Relaxed point defects in Ti2CrVN4 (I-4m2)

Each is one defect in a periodic cell, named by the atoms that it adds and removes. Nearby atoms may have rearranged, and its site needn't be the most stable one. Unless it was free, the lattice is the bulk crystal's, which may come from another functional.

One interstitial H atom (Cr8HN32Ti16V8, net moment 0.1 μB), relaxed in r2SCAN with the lattice free:
65
Lattice="8.4075 0.0129 0.0068 -4.1902 4.1919 8.4198 16.775 -16.7854 -16.8235" pbc="T T T"
Ti 20.809 -14.743 -14.744
N 21.005 -14.689 -12.652
N 18.892 -12.585 -12.597
Ti 14.684 -12.583 -10.498
N 16.794 -12.595 -10.54
Ti 18.888 -12.575 -10.536
N 20.984 -12.574 -10.54
V 12.584 -10.493 -10.454
N 14.694 -10.498 -10.489
N 18.882 -10.471 -10.494
Ti 12.597 -12.574 -8.414
N 14.682 -12.593 -8.437
N 18.889 -12.581 -8.397
N 12.58 -10.489 -8.388
Cr 14.674 -10.488 -8.428
N 16.784 -10.49 -8.413
Cr 18.889 -10.485 -8.45
Ti 8.398 -8.391 -8.404
Ti 12.584 -8.401 -8.417
N 14.697 -8.39 -8.4
N 10.533 -10.524 -6.37
V 10.547 -8.211 -6.443
Ti 12.672 -10.49 -6.316
N 14.664 -10.485 -6.336
N 8.426 -8.418 -6.294
N 12.595 -8.375 -6.283
V 14.7 -8.373 -6.23
H 9.97 -9.876 -5.793
N 10.501 -8.406 -4.217
Cr 12.594 -8.394 -4.201
Cr 16.811 -8.4 -4.21
N 8.398 -6.303 -4.205
Ti 10.502 -6.277 -4.194
N 12.601 -6.293 -4.235
Ti 14.698 -6.3 -4.183
N 10.504 -4.207 -4.164
Cr 12.607 -4.195 -4.198
V 12.593 -6.293 -2.182
Ti 6.3 -4.201 -2.086
N 8.406 -4.203 -2.129
Ti 10.502 -4.201 -2.099
N 12.599 -4.184 -2.116
N 6.308 -2.1 -2.077
V 4.206 -2.098 -2.012
N 10.495 -2.085 -2.041
N 6.304 -4.194 -0.032
N 4.204 -2.104 0.031
Cr 6.301 -2.092 -0.011
N 8.405 -2.087 0.003
Cr 10.508 -2.093 -0.002
Ti 4.186 -0.015 -0.013
V 2.096 -0.002 2.019
N 2.108 -2.108 2.081
Ti 4.194 -2.086 2.087
Ti 8.414 -2.076 2.126
N 6.305 -2.043 2.081
N 0.012 -0.002 2.13
N 4.186 0.005 2.131
V 6.305 -0.03 2.194
N 2.109 -0.001 4.211
Cr 4.208 0.007 4.211
N 0.003 2.093 4.229
Ti 2.117 2.112 4.234
Ti 6.365 2.04 4.375
V 4.201 2.103 6.242
